Relaxed structures from a DFT study of interstitial H near the interface of amorphous HfO2 on amorphous In3GaZn2O8

They can include metastable forms and reference structures, such as a clean host or a free molecule. Learned potentials proposed many of the starting structures, and made any amorphous part.

A periodic cell (Ga10HHf40In30O160Zn20, charge +1), relaxed in r2SCAN:
261
Lattice="11 0 0 0 11 0 0 0 26.6804" pbc="T T T"
O 7.913 0.966 0.002
O 4.344 5.749 0.336
In 1.707 9.252 0.258
O 5.033 0.058 0.522
O 3.458 8.268 0.724
Ga 0.844 4.092 0.75
O 10.51 5.4 0.94
In 9.637 1.852 0.954
Zn 5.007 1.926 1.072
O 0.401 7.79 1.135
O 7.005 5.332 1.43
Zn 6.901 7.416 1.431
O 7.419 9.649 1.461
O 8.852 7.35 1.6
In 9.596 9.402 1.795
O 0.571 2.621 1.926
In 4.834 9.519 1.916
O 0.674 10.225 1.903
In 1.868 0.959 1.953
O 1.936 5.061 2
Zn 7.186 0.488 2.069
In 3.652 6.526 2.112
O 3.534 2.189 2.408
Zn 5.901 4.155 2.425
In 8.876 5.276 2.355
Ga 0.721 6.463 2.419
O 9.198 0.43 2.489
O 6.402 2.317 2.486
O 9.128 3.209 2.789
O 5.378 7.642 2.776
O 3.109 10.428 2.93
Zn 3.007 3.825 3.298
O 2.108 7.348 3.307
O 5.765 10.785 3.431
O 4.59 5.038 3.474
O 10.502 5.94 3.7
In 1.526 9.259 3.696
Zn 4.214 0.898 3.798
Zn 7.704 2.403 3.943
O 10.253 9.1 3.903
In 10.984 3.396 3.991
O 0.685 1.284 4.27
O 7.889 5.647 4.257
In 9.94 0.146 4.492
In 5.771 6.574 4.666
In 9.232 7.396 4.695
O 1.852 3.924 4.816
O 7.269 8.115 4.902
O 7.972 0.651 4.986
In 6.561 9.966 5.152
O 3.517 1.374 5.481
O 7.061 3.091 5.677
O 9.788 3.632 5.664
O 3.855 6.908 5.684
O 1.852 9.295 5.758
Ga 8.092 4.654 5.855
In 1.546 1.204 6.215
In 2.641 5.251 6.222
O 4.773 9.721 6.295
O 6.322 5.506 6.379
O 10.622 0.063 6.523
Ga 3.369 8.47 6.515
O 9.737 8.13 6.609
Ga 4.258 0.416 6.878
In 7.697 1.445 6.947
Zn 5.522 3.568 6.876
Zn 0.34 9.196 6.977
H 8.388 9.671 7.009
O 7.571 10.187 7.174
O 5.659 1.458 7.395
O 8.857 5.355 7.416
O 1.028 5.57 7.444
O 3.841 4.189 7.503
In 10.602 4.009 7.665
O 2.74 0.309 7.877
O 0.873 2.276 7.923
Ga 9.128 7.077 7.971
O 9.097 2.32 8.116
Zn 6.34 6.078 8.178
O 2.879 8.098 8.256
In 10.396 0.602 8.586
O 6.354 4.039 8.787
O 7.516 7.571 8.775
O 0.538 9.764 8.853
Zn 1.497 6.729 8.969
In 7.033 9.686 9.214
O 10.428 7.021 9.272
Zn 5.447 1.285 9.435
Zn 2.159 1.94 9.357
In 2.67 9.792 9.516
In 4.327 4.441 9.568
O 4.988 10.342 9.599
O 7.314 1.034 9.654
O 9.097 9.997 9.706
In 8.04 3.368 9.752
O 10.069 4.242 9.786
O 5.291 6.394 9.841
O 4.023 2.417 9.876
O 2.661 5.634 10.222
Ga 10.547 8.788 10.255
O 10.468 1.191 10.537
O 2.335 0.448 10.727
O 1.347 7.999 10.697
Ga 9.824 5.905 10.778
In 7.021 7.036 11.04
In 3.77 7.174 11.119
O 1.675 2.954 11.175
O 8.028 5.236 11.162
O 6.647 9.064 11.239
In 8.581 0.543 11.261
O 9.179 7.648 11.329
In 10.624 3.029 11.6
O 3.543 9.139 11.597
Ga 5.146 10.109 11.612
O 8.489 2.668 11.727
Zn 0.812 0.378 11.886
In 3.577 1.912 11.934
O 4.075 4.066 12.072
In 2.045 4.779 12.107
O 10.828 9.687 12.07
O 5.447 0.884 12.221
O 10.882 5.222 12.17
O 5.404 6.751 12.549
In 1.363 8.336 12.784
Zn 8.062 4.184 12.901
In 9.151 8.783 13.105
O 8.1 10.692 13.052
O 10.809 1.508 13.153
O 2.607 6.582 13.172
Ga 4.994 5.087 13.264
O 2.59 0.969 13.546
O 5.211 9.852 13.681
O 6.408 4.075 13.792
O 1.235 3.912 13.95
O 10.727 7.489 13.863
Zn 5.884 8.041 13.996
O 7.735 7.672 14.05
Hf 6.369 0.424 14.233
Zn 3.38 10.362 14.347
O 9.217 4.562 14.401
Hf 10.984 5.576 14.38
Zn 9.779 0.701 14.683
Hf 1.181 2.019 14.701
O 2.252 8.756 14.673
O 4.321 5.287 14.995
O 5.197 1.924 15.087
O 8.078 0.436 15.407
Hf 3.148 6.986 15.355
O 0.484 10.927 15.37
Zn 8.29 6.713 15.571
O 10.438 2.41 15.675
O 4.907 7.971 15.676
Hf 5.822 3.893 15.772
O 1.494 5.905 15.832
O 2.465 2.377 16.225
O 10.002 5.947 16.247
O 5.853 10.761 16.179
O 3.111 10.721 16.29
O 7.485 2.801 16.378
Hf 9.258 3.857 16.432
O 6.949 5.452 16.378
Hf 1.363 9.732 16.675
Hf 4.341 1.203 16.852
O 7.649 7.948 17.042
Hf 5.82 8.937 17.208
Hf 7.795 0.92 17.332
O 4.663 3.404 17.345
O 2.51 7.827 17.285
O 10.805 8.287 17.372
O 0.141 4.114 17.592
Hf 0.651 6.415 17.657
O 9.489 10.688 17.663
Hf 2.024 3.318 17.913
O 8.629 4.652 18.214
O 5.947 1.275 18.319
O 9.243 2.084 18.253
Hf 7.078 6.021 18.348
Hf 9.047 8.811 18.335
O 5.311 7.39 18.43
O 4.495 9.908 18.526
O 7.231 10.029 18.525
O 1.292 10.671 18.473
O 3.364 1.881 18.675
O 2.19 5.185 18.718
O 0.896 2.139 19.126
Hf 10.488 0.567 19.235
Hf 5.24 2.999 19.442
Hf 10.053 3.683 19.435
O 5.984 4.816 19.35
Hf 3.603 8.152 19.364
O 10.682 5.877 19.503
O 8.345 7.193 19.489
O 1.488 7.723 19.74
O 10.014 9.486 20.001
Hf 5.909 10.708 20.042
Hf 2.505 0.672 20.089
O 6.828 2.432 20.508
Hf 1.53 5.784 20.64
O 4.52 1.042 20.729
O 9.826 1.947 20.713
O 8.719 4.506 20.738
O 3.626 6.584 20.654
O 2.723 9.707 20.735
O 5.094 9.047 20.917
O 0.641 0.186 21.008
O 0.492 3.997 21.038
O 4.284 3.692 21.137
Hf 9.297 6.354 21.137
Hf 0.707 9.076 21.192
O 7.344 10.671 21.391
O 2.302 1.927 21.715
O 0.102 6.985 21.887
Hf 7.493 3.477 21.992
Hf 0.322 2.148 22.079
O 8.033 7.619 22.094
Hf 4.4 5.495 22.208
O 6.415 5.199 22.387
O 2.263 5.64 22.538
Hf 4.149 2.154 22.648
Hf 3.908 9.138 22.587
Hf 8.209 9.531 22.667
O 1.963 8.566 22.825
O 10.221 9.412 22.801
O 4.199 0.037 23.116
O 8.865 5.373 23.09
O 6.19 2.361 23.265
O 8.889 2.611 23.291
O 4.797 7.369 23.277
O 4.036 4.059 23.622
O 0.608 0.676 23.728
O 0.434 3.255 23.815
Hf 7.265 6.582 23.798
Hf 1.349 6.867 23.823
O 7.272 8.641 24.269
O 8.607 10.918 24.277
Hf 9.726 4.208 24.545
O 3.211 1.843 24.56
Hf 7.514 1.715 24.691
Hf 10.512 10.255 24.69
O 6.134 0.185 24.937
O 10.935 5.908 24.919
O 3.741 9.204 24.86
O 5.76 5.8 25.002
O 2.801 6.303 25.057
O 0.582 8.504 25.24
Hf 4.123 0.125 25.257
Hf 1.174 1.906 25.265
O 8.059 3.505 25.519
O 8.403 6.265 25.504
Hf 3.864 4.324 25.592
Hf 4.483 7.383 25.579
Hf 7.294 9.87 26.052
O 10.831 0.586 26.203
O 10.614 3.144 26.207
O 9.297 9.147 26.22
O 5.31 3.163 26.336
O 2.184 3.506 26.301
Zn 6.779 4.708 26.304
Hf 10.033 7.112 26.361
O 2.369 0.308 26.504
O 6.02 8.31 26.566

A periodic cell (Ga10HHf40In30O160Zn20, charge -1), relaxed in r2SCAN:
261
Lattice="11 0 0 0 11 0 0 0 26.6804" pbc="T T T"
O 4.335 5.709 0.317
In 1.722 9.251 0.28
O 5.048 10.985 0.526
Ga 0.844 4.079 0.723
O 3.469 8.236 0.72
O 10.513 5.377 0.913
In 9.624 1.827 0.958
Zn 5.046 1.861 1.079
O 0.409 7.761 1.117
O 6.983 5.283 1.443
Zn 6.91 7.397 1.441
O 7.46 9.613 1.459
O 8.86 7.311 1.573
In 9.632 9.363 1.822
O 0.547 2.62 1.861
O 0.716 10.173 1.935
O 1.931 4.995 2.031
In 4.818 9.479 1.967
In 1.822 0.948 2.106
In 3.672 6.455 2.105
Zn 7.237 0.394 2.211
In 8.872 5.25 2.34
O 3.543 2.15 2.395
Ga 0.738 6.438 2.4
O 9.248 0.392 2.501
Zn 5.96 4.074 2.502
O 6.389 2.221 2.554
O 9.096 3.173 2.755
O 5.379 7.582 2.764
O 3.123 10.392 3
O 2.142 7.301 3.272
Zn 3.035 3.756 3.357
O 4.598 4.98 3.479
O 5.823 10.674 3.48
O 10.525 5.884 3.673
Zn 4.327 0.87 3.774
In 1.565 9.19 3.786
In 10.973 3.429 3.924
O 10.286 9.049 3.898
Zn 7.758 2.305 4.014
O 0.755 1.347 4.113
O 7.898 5.59 4.234
In 10.036 0.128 4.535
In 5.791 6.528 4.667
In 9.259 7.345 4.736
O 1.867 3.803 4.907
O 7.283 8.047 4.869
O 8.068 0.575 5.031
In 6.601 9.894 5.279
O 3.65 1.48 5.415
O 9.834 3.655 5.618
O 7.098 3.002 5.701
Ga 8.094 4.577 5.837
O 3.914 6.841 5.768
O 1.791 8.889 5.816
In 1.678 1.557 6.097
O 4.572 9.739 6.109
O 0.089 0.14 6.348
In 2.63 5.244 6.262
O 6.311 5.412 6.348
O 9.8 8.143 6.575
Ga 3.388 8.398 6.591
Ga 4.307 0.437 6.824
Zn 5.507 3.544 6.88
Zn 0.326 9.271 6.997
In 7.66 1.318 7.104
O 8.86 5.469 7.302
O 6.953 10.293 7.253
O 5.562 1.606 7.449
O 1.004 5.636 7.437
O 3.795 4.157 7.531
H 9.029 0.003 7.596
In 10.537 4.104 7.668
O 2.756 0.45 7.794
O 0.874 2.411 7.894
Ga 9.104 7.177 7.934
O 9.013 2.589 8.079
Zn 6.419 6.044 8.134
In 10.407 0.753 8.423
O 2.991 8.133 8.43
O 6.336 4.102 8.812
O 7.503 7.561 8.776
O 0.503 9.829 8.886
Zn 1.366 6.73 9.004
In 7.018 9.675 9.182
O 10.355 7.088 9.28
Zn 5.402 1.298 9.43
Zn 2.138 2.095 9.353
In 2.631 10.023 9.392
In 4.342 4.468 9.574
O 7.288 1.149 9.661
O 4.854 10.399 9.668
In 8.017 3.402 9.774
O 10.073 4.339 9.815
O 5.302 6.425 9.755
O 4.008 2.464 9.92
O 8.995 9.923 9.929
O 2.666 5.67 10.187
Ga 10.512 8.825 10.282
O 10.449 1.254 10.436
In 3.72 7.428 10.616
O 2.293 0.552 10.723
O 1.268 7.911 10.728
Ga 9.787 5.949 10.815
In 6.971 7.052 11.056
In 8.575 0.578 11.22
O 1.66 3.045 11.165
O 7.976 5.248 11.176
O 6.499 9.056 11.183
O 9.122 7.628 11.399
In 10.621 3.074 11.576
Ga 5.045 10.136 11.621
O 3.422 9.149 11.677
Zn 0.738 0.402 11.801
O 8.506 2.697 11.758
In 3.549 1.967 11.954
O 4.04 4.102 12.099
In 2.043 4.88 12.08
O 10.847 9.696 12.089
O 5.407 0.905 12.246
O 10.871 5.268 12.199
O 5.263 6.813 12.484
In 1.397 8.362 12.789
Zn 8.095 4.228 12.919
O 8.06 10.716 13.023
O 10.809 1.52 13.124
In 9.133 8.819 13.116
Ga 4.984 5.157 13.229
O 2.268 6.502 13.449
O 2.601 1.008 13.574
O 5.174 9.871 13.686
O 6.408 4.151 13.765
O 1.23 3.918 13.944
O 10.698 7.58 13.933
Zn 5.81 8.038 13.945
O 7.677 7.73 14.058
Hf 6.362 0.423 14.2
O 9.25 4.662 14.404
Hf 0.075 5.665 14.384
Zn 3.361 10.387 14.364
Zn 9.77 0.733 14.655
Hf 1.173 2.058 14.674
O 2.244 8.786 14.734
O 4.334 5.319 14.988
O 5.217 1.952 15.071
O 8.079 0.436 15.393
Hf 3.116 6.97 15.388
O 0.464 10.952 15.376
Zn 8.315 6.731 15.522
O 10.412 2.433 15.658
Hf 5.835 3.917 15.735
O 4.885 7.983 15.671
O 1.524 5.844 15.956
O 2.456 2.406 16.219
O 5.846 10.778 16.173
O 10.03 5.993 16.269
O 3.103 10.76 16.313
O 7.505 2.823 16.354
Hf 9.269 3.909 16.4
O 6.981 5.461 16.358
Hf 1.353 9.754 16.649
Hf 4.348 1.244 16.829
O 7.644 7.95 17.038
Hf 5.811 8.942 17.183
Hf 7.793 0.936 17.31
O 4.687 3.42 17.323
O 2.513 7.837 17.334
O 10.807 8.313 17.385
O 0.113 4.103 17.61
Hf 0.635 6.441 17.701
O 9.485 10.691 17.654
Hf 1.995 3.328 17.907
O 8.621 4.649 18.21
O 5.944 1.289 18.306
O 9.223 2.067 18.283
Hf 7.083 6.029 18.327
Hf 9.035 8.82 18.326
O 5.307 7.392 18.416
O 4.497 9.897 18.531
O 7.228 10.039 18.516
O 1.288 10.675 18.476
O 3.361 1.907 18.669
O 2.18 5.169 18.754
O 0.886 2.133 19.127
Hf 10.478 0.558 19.237
O 5.98 4.831 19.337
Hf 3.584 8.144 19.331
Hf 5.239 3.013 19.424
Hf 10.032 3.668 19.435
O 10.666 5.861 19.522
O 8.347 7.192 19.484
O 1.458 7.705 19.741
O 10.004 9.488 20
Hf 5.91 10.704 20.033
Hf 2.503 0.665 20.066
O 6.817 2.44 20.506
O 4.516 1.032 20.718
O 9.823 1.932 20.727
O 8.703 4.497 20.735
Hf 1.516 5.769 20.655
O 3.615 6.598 20.657
O 2.723 9.691 20.716
O 5.111 9.053 20.927
O 0.646 0.174 21.008
O 0.478 3.985 21.047
O 4.279 3.688 21.123
Hf 9.286 6.343 21.14
Hf 0.702 9.069 21.189
O 7.348 10.671 21.386
O 2.303 1.916 21.704
O 0.09 6.973 21.897
Hf 7.487 3.469 21.999
Hf 0.326 2.134 22.082
O 8.025 7.612 22.093
Hf 4.396 5.489 22.193
O 6.408 5.19 22.381
O 2.262 5.631 22.541
Hf 4.148 2.137 22.638
Hf 3.915 9.121 22.577
Hf 8.206 9.527 22.666
O 1.965 8.554 22.813
O 10.219 9.4 22.799
O 4.186 0.022 23.112
O 8.851 5.359 23.086
O 6.185 2.344 23.259
O 8.886 2.598 23.291
O 4.812 7.35 23.272
O 4.038 4.045 23.604
O 0.609 0.661 23.736
O 0.439 3.236 23.81
Hf 7.253 6.576 23.8
Hf 1.349 6.864 23.829
O 7.268 8.639 24.264
O 8.608 10.911 24.27
Hf 9.729 4.184 24.538
O 3.221 1.836 24.558
Hf 7.51 1.699 24.697
Hf 10.509 10.235 24.698
O 3.757 9.181 24.849
O 6.129 0.175 24.938
O 10.928 5.896 24.903
O 5.756 5.769 25
O 2.803 6.293 25.048
O 0.594 8.494 25.24
Hf 4.117 0.104 25.262
Hf 1.177 1.872 25.285
O 8.047 3.5 25.506
O 8.394 6.26 25.496
Hf 3.878 4.282 25.576
Hf 4.484 7.363 25.587
Hf 7.288 9.862 26.072
O 10.832 0.549 26.212
O 10.597 3.109 26.178
O 9.296 9.126 26.208
O 5.309 3.108 26.332
O 2.17 3.517 26.26
Zn 6.764 4.683 26.317
Hf 10.027 7.101 26.352
O 2.374 0.292 26.492
O 6.041 8.269 26.559
O 7.914 0.95 26.671

A periodic cell (Ga10HHf40In30O160Zn20, charge -1), relaxed in r2SCAN:
261
Lattice="11 0 0 0 11 0 0 0 26.6804" pbc="T T T"
O 4.346 5.727 0.327
In 1.728 9.246 0.294
O 5.061 10.99 0.515
Ga 0.847 4.074 0.745
O 3.487 8.254 0.722
O 10.507 5.38 0.909
In 9.633 1.83 0.959
Zn 5.053 1.857 1.085
O 0.4 7.772 1.113
O 7.007 5.311 1.427
Zn 6.917 7.412 1.435
O 7.449 9.636 1.465
O 8.865 7.336 1.583
In 9.649 9.373 1.814
O 0.574 2.604 1.909
O 1.938 5.034 1.993
In 4.85 9.502 1.976
O 0.728 10.175 1.952
In 1.853 0.935 2.061
In 3.664 6.483 2.113
Zn 7.243 0.416 2.243
In 8.879 5.271 2.349
O 3.557 2.143 2.405
Zn 5.922 4.107 2.425
Ga 0.732 6.449 2.4
O 9.253 0.391 2.482
O 6.436 2.275 2.487
O 9.13 3.202 2.757
O 5.388 7.597 2.754
O 3.131 10.395 2.988
Zn 3.034 3.764 3.332
O 2.12 7.332 3.262
O 4.604 4.994 3.456
O 5.815 10.73 3.487
O 10.509 5.917 3.667
Zn 4.267 0.848 3.837
In 1.601 9.21 3.841
O 10.299 9.077 3.923
Zn 7.731 2.445 3.975
In 10.968 3.412 3.972
O 0.673 1.287 4.24
O 7.897 5.625 4.26
In 9.947 0.113 4.538
In 5.784 6.553 4.658
In 9.245 7.38 4.704
O 1.83 3.927 4.804
O 7.282 8.11 4.837
O 8.014 0.708 4.942
In 6.621 9.954 5.31
O 3.458 1.518 5.403
O 3.833 6.876 5.62
O 7.057 3.127 5.683
O 9.794 3.65 5.651
Ga 8.088 4.671 5.897
O 1.929 9.074 5.886
O 4.618 9.894 6.028
In 1.516 1.324 6.206
In 2.611 5.267 6.209
O 6.346 5.558 6.427
O 10.725 0.044 6.524
O 9.88 7.959 6.583
Ga 3.586 8.408 6.658
Ga 4.215 0.526 6.78
Zn 5.559 3.67 6.939
In 7.62 1.443 6.965
Zn 0.364 9.15 7.003
O 7.456 10.361 7.181
O 5.559 1.578 7.359
H 5.267 8.162 7.423
O 3.835 4.262 7.499
O 8.85 5.313 7.469
O 1.013 5.558 7.452
In 10.571 4.011 7.677
O 2.708 0.389 7.794
O 0.84 2.319 7.937
Zn 5.996 6.796 7.859
Ga 9.104 7.063 7.959
O 9.074 2.311 8.113
O 2.928 8.091 8.452
In 10.327 0.561 8.574
O 7.567 7.642 8.79
O 6.281 3.74 8.883
O 0.559 9.754 8.888
Zn 1.404 6.698 8.984
In 7.04 9.782 9.113
O 10.393 7.025 9.282
Zn 5.447 1.43 9.375
Zn 2.072 2.074 9.406
In 2.678 9.993 9.425
In 4.385 4.449 9.547
O 4.886 10.455 9.594
O 7.276 0.996 9.689
O 5.336 6.386 9.696
O 9.121 10.019 9.743
In 8.063 3.411 9.757
O 10.078 4.261 9.818
O 3.944 2.452 9.894
O 2.693 5.64 10.189
Ga 10.543 8.783 10.282
O 10.455 1.238 10.52
In 3.752 7.381 10.622
O 2.28 0.527 10.741
Ga 9.818 5.935 10.802
O 1.259 7.859 10.779
In 7.005 7.069 10.932
O 6.559 9.086 11.116
O 1.643 3.022 11.207
O 8.015 5.272 11.16
In 8.57 0.566 11.257
O 9.155 7.673 11.345
Ga 5.094 10.157 11.542
In 10.611 3.06 11.64
O 3.476 9.158 11.579
O 8.485 2.695 11.752
Zn 0.756 0.385 11.866
In 3.556 1.951 11.941
O 4.051 4.082 12.103
In 2.058 4.866 12.077
O 10.832 9.69 12.093
O 5.417 0.905 12.241
O 10.877 5.258 12.194
O 5.28 6.806 12.422
In 1.379 8.34 12.804
Zn 8.1 4.249 12.903
O 8.048 10.677 13.023
In 9.132 8.79 13.118
O 10.793 1.504 13.169
Ga 5.003 5.159 13.205
O 2.274 6.483 13.453
O 2.597 0.993 13.568
O 5.18 9.856 13.655
O 6.425 4.162 13.758
O 1.227 3.901 13.947
O 10.691 7.559 13.939
Zn 5.814 8.026 13.903
O 7.678 7.696 14.046
Hf 6.357 0.406 14.19
O 9.269 4.629 14.399
Hf 0.084 5.644 14.39
Zn 3.377 10.375 14.35
Zn 9.785 0.714 14.709
Hf 1.185 2.044 14.688
O 2.258 8.775 14.717
O 4.35 5.319 14.968
O 5.224 1.947 15.063
O 8.076 0.422 15.39
Hf 3.128 6.958 15.382
O 0.48 10.934 15.387
Zn 8.318 6.723 15.525
O 4.898 7.976 15.647
O 10.435 2.417 15.693
Hf 5.843 3.913 15.723
O 1.535 5.831 15.96
O 2.474 2.405 16.221
O 5.841 10.769 16.163
O 7.513 2.814 16.347
O 10.035 5.981 16.265
O 3.112 10.756 16.303
Hf 9.276 3.896 16.404
O 6.989 5.451 16.359
Hf 1.374 9.742 16.662
Hf 4.354 1.242 16.823
O 7.652 7.946 17.031
Hf 5.815 8.932 17.169
Hf 7.797 0.931 17.309
O 4.704 3.418 17.319
O 2.52 7.836 17.324
O 10.813 8.305 17.386
O 0.12 4.106 17.618
Hf 0.642 6.435 17.701
O 9.491 10.69 17.653
Hf 2.002 3.327 17.909
O 8.628 4.644 18.211
O 5.95 1.284 18.303
O 9.225 2.064 18.285
Hf 7.089 6.023 18.326
Hf 9.04 8.817 18.323
O 5.311 7.384 18.406
O 4.503 9.889 18.522
O 7.231 10.033 18.505
O 1.297 10.671 18.478
O 3.369 1.909 18.669
O 2.191 5.167 18.756
O 0.893 2.13 19.126
Hf 10.485 0.557 19.236
O 5.986 4.83 19.34
Hf 3.6 8.139 19.338
Hf 5.247 3.011 19.425
Hf 10.039 3.666 19.438
O 10.676 5.862 19.524
O 8.353 7.189 19.48
O 1.473 7.704 19.74
O 10.011 9.486 19.998
Hf 5.912 10.696 20.023
Hf 2.51 0.668 20.068
O 6.827 2.444 20.502
O 4.524 1.03 20.715
O 9.831 1.93 20.726
O 8.712 4.5 20.737
Hf 1.526 5.768 20.658
O 3.625 6.591 20.662
O 2.73 9.694 20.716
O 5.111 9.042 20.914
O 0.652 0.175 21.008
O 4.292 3.687 21.131
O 0.486 3.983 21.05
Hf 9.295 6.346 21.141
Hf 0.712 9.069 21.187
O 7.349 10.664 21.376
O 2.31 1.917 21.706
O 0.1 6.975 21.895
Hf 7.492 3.474 21.998
Hf 0.331 2.134 22.085
O 8.033 7.615 22.088
Hf 4.402 5.486 22.206
O 6.416 5.195 22.382
O 2.268 5.63 22.546
Hf 4.157 2.137 22.641
Hf 3.923 9.122 22.576
Hf 8.218 9.53 22.659
O 1.975 8.555 22.811
O 10.232 9.399 22.797
O 4.201 0.021 23.109
O 8.859 5.364 23.089
O 6.194 2.348 23.256
O 8.899 2.605 23.284
O 4.823 7.355 23.271
O 4.043 4.042 23.616
O 0.618 0.662 23.735
O 0.445 3.236 23.818
Hf 7.257 6.587 23.799
Hf 1.358 6.869 23.833
O 7.282 8.649 24.257
O 8.623 10.918 24.257
Hf 9.737 4.191 24.539
O 3.224 1.825 24.557
Hf 7.527 1.699 24.688
Hf 10.519 10.236 24.697
O 3.76 9.184 24.847
O 6.138 0.182 24.93
O 10.934 5.901 24.901
O 5.76 5.776 24.998
O 2.811 6.296 25.052
O 0.603 8.497 25.241
Hf 4.128 0.103 25.262
Hf 1.188 1.875 25.285
O 8.058 3.502 25.5
O 8.397 6.267 25.495
Hf 3.878 4.299 25.59
Hf 4.493 7.372 25.595
Hf 7.297 9.877 26.076
O 10.848 0.55 26.213
O 10.61 3.111 26.196
O 9.301 9.136 26.208
O 2.179 3.507 26.277
Zn 6.781 4.692 26.305
O 5.308 3.132 26.353
Hf 10.031 7.103 26.35
O 2.388 0.296 26.51
O 6.058 8.276 26.546
O 7.935 0.955 26.651
